Relaxed surfaces of Hf2ZnN (P63/mmc)

Miller indices refer to the conventional cell with roughly a = 3.2 Å, c = 13.7 Å. A slab's termination, or an adsorbate's site, needn't be the most stable one. Unless it was free, the lattice is the bulk crystal's, which may come from another functional.

A (0001) slab (4 Hf, 2 N and 2 Zn atoms), relaxed in PBEsol with the first 3 atoms held:
8
Lattice="3.2023 0 0 -1.6011 2.7733 0 0 0 26.5334" pbc="T T F"
N 0 0 10.936
Hf 0 1.849 12.162
Zn 1.601 0.924 14.371
Zn 0 1.849 7.56
Hf 1.601 0.924 9.682
Hf 0 1.849 16.586
N 0 0 17.789
Hf 1.601 0.924 19.045

A (10-10) slab (16 Hf, 8 N and 8 Zn atoms), relaxed in PBEsol:
32
Lattice="3.2023 0 0 0 13.7429 0 0 0 27.0175" pbc="T T F"
Hf 0 8.099 8.63
Hf 0 12.515 8.63
Zn 1.601 10.307 9.188
N 1.601 0.117 9.276
N 1.601 6.754 9.276
Hf 0 1.245 10.295
Hf 0 5.626 10.295
Hf 1.601 8.047 11.204
Zn 0 10.307 11.236
Hf 1.601 12.568 11.204
Zn 1.601 3.436 11.306
N 0 0.08 12.111
N 0 6.792 12.111
Hf 1.601 1.239 13.109
Hf 1.601 5.632 13.109
Zn 1.601 10.307 13.263
Zn 0 3.436 13.755
Hf 0 8.111 13.908
Hf 0 12.504 13.908
N 1.601 6.951 14.906
N 1.601 13.663 14.906
Zn 0 10.307 15.711
Hf 0 1.175 15.813
Zn 1.601 3.436 15.782
Hf 0 5.696 15.813
Hf 1.601 8.116 16.722
Hf 1.601 12.498 16.722
N 0 6.988 17.742
N 0 13.626 17.742
Zn 0 3.436 17.829
Hf 1.601 1.228 18.388
Hf 1.601 5.644 18.388

A (10-11) slab (32 Hf, 16 N and 16 Zn atoms), relaxed in PBEsol:
64
Lattice="3.2023 0 0 0 28.0398 0 0 0 25.8739" pbc="T T F"
N 0 0.088 7.791
Hf 0 22.002 8.337
Hf 1.601 8.084 8.407
Hf 1.601 1.038 8.621
N 1.601 20.58 8.746
N 0 6.643 8.765
Hf 0 15.057 8.777
Hf 0 26.494 9.023
Hf 1.601 12.492 9.143
Zn 1.601 24.163 9.135
Zn 0 10.184 9.393
Hf 1.601 5.331 9.532
Hf 0 19.28 9.542
Zn 0 3.001 10.108
Zn 1.601 16.985 10.121
N 1.601 27.549 10.151
N 0 13.551 10.275
Hf 0 7.528 10.914
Hf 1.601 21.509 10.869
Zn 0 23.769 11.09
Hf 0 0.466 11.391
Zn 1.601 9.746 11.389
Hf 1.601 14.52 11.445
N 1.601 6.123 11.553
N 0 20.115 11.551
Hf 1.601 25.93 11.716
Hf 0 11.962 11.796
Hf 0 4.783 12.299
Hf 1.601 18.789 12.317
Zn 1.601 2.491 12.496
Zn 0 16.497 12.709
N 0 26.906 12.883
N 1.601 12.959 12.991
Zn 1.601 23.369 13.165
Zn 0 9.334 13.377
Hf 1.601 7.042 13.575
Hf 0 21.076 13.557
Hf 1.601 27.903 14.078
Hf 0 13.936 14.158
N 0 5.703 14.321
N 1.601 19.75 14.323
Hf 0 25.346 14.429
Zn 0 2.08 14.485
Hf 1.601 11.36 14.483
Zn 1.601 16.096 14.784
Hf 1.601 4.298 14.96
Hf 0 18.356 15.005
N 1.601 26.315 15.599
N 0 12.316 15.723
Zn 1.601 8.824 15.765
Zn 0 22.881 15.753
Hf 0 6.495 16.342
Hf 1.601 20.586 16.332
Zn 1.601 1.642 16.481
Zn 0 15.703 16.739
Hf 0 27.373 16.731
Hf 1.601 13.371 16.851
N 1.601 5.183 17.109
N 0 19.286 17.128
Hf 1.601 24.809 17.097
Hf 0 10.788 17.252
Hf 0 3.742 17.467
Hf 1.601 17.864 17.537
N 1.601 11.737 18.083

A (20-21) slab (32 Hf, 16 N and 16 Zn atoms), relaxed in PBEsol with the first 28 atoms held:
64
Lattice="3.2023 0 0 1.6011 27.6253 0 0 0 27.8846" pbc="T T F"
Hf 1.601 25.663 11.639
Zn 1.601 9.605 11.877
N 3.202 19.953 11.992
Zn 3.202 2.676 12.107
Hf 1.601 14.244 12.345
Hf 3.202 7.314 12.575
N 3.202 26.79 12.682
Hf 1.601 18.641 12.789
Hf 3.202 11.711 13.019
Zn 1.601 23.279 13.257
N 1.601 6.002 13.372
Zn 3.202 16.349 13.487
Hf 3.202 0.292 13.725
Hf 3.202 20.988 13.955
N 1.601 12.838 14.061
Hf 3.202 4.689 14.168
Hf 3.202 25.385 14.398
Zn 3.202 9.327 14.636
N 1.601 19.675 14.751
Zn 1.601 2.398 14.866
Hf 3.202 13.965 15.104
Hf 1.601 7.036 15.334
N 1.601 26.512 15.441
Hf 3.202 18.362 15.548
Hf 1.601 11.433 15.778
Zn 3.202 23.001 16.016
N 3.202 5.723 16.131
Zn 1.601 16.071 16.246
Hf 3.202 12.191 7.758
N 1.601 13.44 8.462
Hf 3.202 21.497 8.595
N 1.601 20.119 9.136
Hf 3.202 25.906 9.051
Zn 1.601 23.665 9.188
Zn 3.202 9.773 9.265
Hf 3.202 14.491 9.599
N 1.601 27.154 9.847
Hf 1.601 7.553 9.929
Hf 3.202 18.904 10.051
Hf 1.601 11.963 10.276
N 3.202 6.21 10.516
Zn 1.601 16.605 10.771
Hf 1.601 0.542 10.978
Hf 1.601 21.232 11.179
Zn 3.202 23.475 11.156
N 3.202 13.131 11.309
Hf 1.601 4.983 11.437
Hf 3.202 27.61 16.491
Hf 1.601 20.712 16.678
Hf 1.601 4.434 16.938
N 3.202 12.517 16.877
Zn 3.202 2.184 16.954
Hf 1.601 25.117 17.143
Zn 1.601 8.971 17.23
N 3.202 19.5 17.603
Hf 1.601 13.658 17.756
Hf 3.202 6.721 18.089
Zn 3.202 15.896 18.224
Hf 1.601 18.171 18.208
N 3.202 26.121 18.281
Zn 1.601 1.977 18.917
N 1.601 5.515 18.999
Hf 1.601 27.365 19.08
Hf 3.202 4.133 19.526
